Relaxed structures: P63/mmc Ti2AlN(0001) on P42/nmc HfO2(001)

5 cells of Ti2AlN(0001) on 3 of HfO2(001), with [1-100] along [110]; the film is strained by +1.7% and −2.2% in the plane and +0.2% along its normal. The learned potential PET-MAD placed the film on the substrate, for up to three pairs of terminations. DFT then relaxed up to 6 Å on each side of the interface, with the rest of the substrate held and the rest of the film rigid, and the same atoms of each slab alone.

The interface (10 Al, 21 Hf, 10 N, 42 O and 20 Ti atoms), relaxed in r2SCAN+rVV10:
103
Lattice="3.5642 3.5642 0 -7.1284 3.5642 0 0 0 44.8" pbc="T T F"
O -5.373 3.572 7.231
O -1.809 3.572 7.231
O 1.755 3.572 7.231
Hf -1.805 1.789 8.175
Hf 1.76 1.789 8.175
Hf -1.805 5.354 8.175
O -0.021 1.791 9.109
O -3.586 5.355 9.109
O -0.022 5.355 9.109
O -5.367 3.571 9.84
O -1.803 3.571 9.84
O 1.761 3.571 9.84
Hf -3.588 3.565 10.813
Hf -0.024 3.565 10.813
Hf 3.541 3.565 10.813
O -0.004 1.783 11.812
O -3.569 5.347 11.812
O -0.004 5.347 11.812
O -5.345 3.564 12.41
O -1.78 3.564 12.41
O 1.784 3.564 12.41
Hf -1.782 1.782 13.423
Hf 1.782 1.782 13.423
Hf -1.782 5.346 13.423
O -3.564 1.782 14.462
O 0 1.782 14.462
O -3.564 5.346 14.462
O -5.346 3.564 14.961
O -1.782 3.564 14.961
O 1.782 3.564 14.961
Hf 0 0 15.999
Hf -3.564 3.564 15.999
Hf 0 3.564 15.999
O -3.564 1.782 17.038
O 0 1.782 17.038
O -3.564 5.346 17.038
O -5.346 3.564 17.537
O -1.782 3.564 17.537
O 1.782 3.564 17.537
Hf -1.782 1.782 18.576
Hf 1.782 1.782 18.576
Hf -1.782 5.346 18.576
O 0.005 1.782 19.623
O -3.566 5.335 19.643
O -0.003 5.302 19.614
O -5.339 3.546 20.063
O -1.799 3.541 20.126
O 1.792 3.546 20.11
Hf -3.547 7.067 21.133
Hf -0.004 3.548 21.158
Hf -3.573 3.587 21.17
O -0.085 1.709 22.197
O -3.586 1.797 22.187
O -3.475 5.35 22.277
O -5.314 3.607 22.541
O -1.711 3.536 22.748
O 1.653 3.488 22.652
Hf -1.694 5.398 23.583
Hf -1.718 1.676 23.703
Hf 1.497 1.729 23.693
O 0.011 5.293 24.926
O -5.473 3.676 25.096
O -2.758 4.572 25.13
Ti -0.154 0.802 26.102
Ti 0.594 3.558 26.229
Ti -2.34 2.863 26.368
Ti -4.396 4.951 26.392
Ti -1.56 5.721 26.422
N -1.813 1.188 27.435
N 1.036 1.907 27.437
N -1.086 4.033 27.474
N -3.232 6.215 27.473
N -3.934 3.343 27.559
Ti -0.609 2.375 28.591
Ti 2.232 3.119 28.592
Ti -5.634 3.835 28.637
Ti -2.754 4.52 28.681
Ti 0.108 5.217 28.651
Al -0.12 0.743 30.876
Al -2.258 2.881 30.876
Al 0.593 3.594 30.876
Al -4.397 5.02 30.876
Al -1.546 5.733 30.876
Ti -0.605 2.399 33.083
Ti 2.247 3.112 33.083
Ti -5.595 3.825 33.083
Ti -2.743 4.538 33.083
Ti 0.108 5.25 33.083
N -1.796 1.208 34.249
N 1.056 1.921 34.249
N -3.934 3.346 34.249
N -1.083 4.059 34.249
N -3.221 6.198 34.249
Ti -0.135 0.729 35.421
Ti -2.273 2.867 35.421
Ti 0.578 3.58 35.421
Ti -4.412 5.006 35.421
Ti -1.561 5.719 35.421
Al -0.618 2.383 37.654
Al 2.233 3.096 37.654
Al -5.608 3.808 37.654
Al -2.757 4.521 37.654
Al 0.095 5.234 37.654

The strained slab of P63/mmc Ti2AlN(0001) alone (10 Al, 10 N and 20 Ti atoms), relaxed in r2SCAN+rVV10:
40
Lattice="3.5642 3.5642 0 -7.1284 3.5642 0 0 0 25.6" pbc="T T F"
Ti -0.166 0.65 7.136
Ti -2.305 2.789 7.136
Ti 0.546 3.502 7.136
Ti -4.443 4.927 7.136
Ti -1.592 5.64 7.136
N -1.826 1.127 8.273
N 1.025 1.84 8.273
N -3.965 3.266 8.273
N -1.113 3.979 8.273
N -3.252 6.117 8.273
Ti -0.637 2.316 9.438
Ti 2.214 3.029 9.438
Ti -5.627 3.742 9.438
Ti -2.776 4.455 9.438
Ti 0.076 5.168 9.438
Al -0.141 0.67 11.681
Al -2.279 2.809 11.681
Al 0.572 3.521 11.681
Al -4.418 4.947 11.681
Al -1.567 5.66 11.681
Ti -0.626 2.326 13.888
Ti 2.226 3.039 13.888
Ti -5.616 3.752 13.888
Ti -2.764 4.465 13.888
Ti 0.087 5.178 13.888
N -1.817 1.135 15.054
N 1.035 1.848 15.054
N -3.955 3.273 15.054
N -1.104 3.986 15.054
N -3.243 6.125 15.054
Ti -0.156 0.656 16.226
Ti -2.295 2.795 16.226
Ti 0.557 3.507 16.226
Ti -4.433 4.933 16.226
Ti -1.582 5.646 16.226
Al -0.639 2.31 18.459
Al 2.212 3.023 18.459
Al -5.629 3.736 18.459
Al -2.778 4.449 18.459
Al 0.074 5.161 18.459
